Relaxed structures: AuSn with Sb on 3 of 10 Sn sites

The cell and atoms relaxed within their starting symmetry. The learned potential PET-MAD chose the sites of any additives.

The crystal (Au10Sb3Sn7), relaxed in r2SCAN:
{"group": "C2", "cell": {"a": 17.267, "b": 7.594, "c": 7.114, "beta": 92.23}, "sites": [["Au", "4c", 0.0496, 0.8529, 0.8485], ["Au", "4c", 0.0506, 0.351, 0.3523], ["Au", "4c", 0.1504, 0.8459, 0.5522], ["Au", "4c", 0.1509, 0.354, 0.0513], ["Au", "4c", 0.2488, 0.3462, 0.7479], ["Sb", "2a", 0, 0.5189, 0], ["Sb", "4c", 0.102, 0.0176, 0.2016], ["Sn", "2b", 0, 0.6822, 0.5], ["Sn", "4c", 0.1007, 0.1833, 0.6991], ["Sn", "4c", 0.2005, 0.6837, 0.8995], ["Sn", "4c", 0.2006, 0.5149, 0.4014]]}
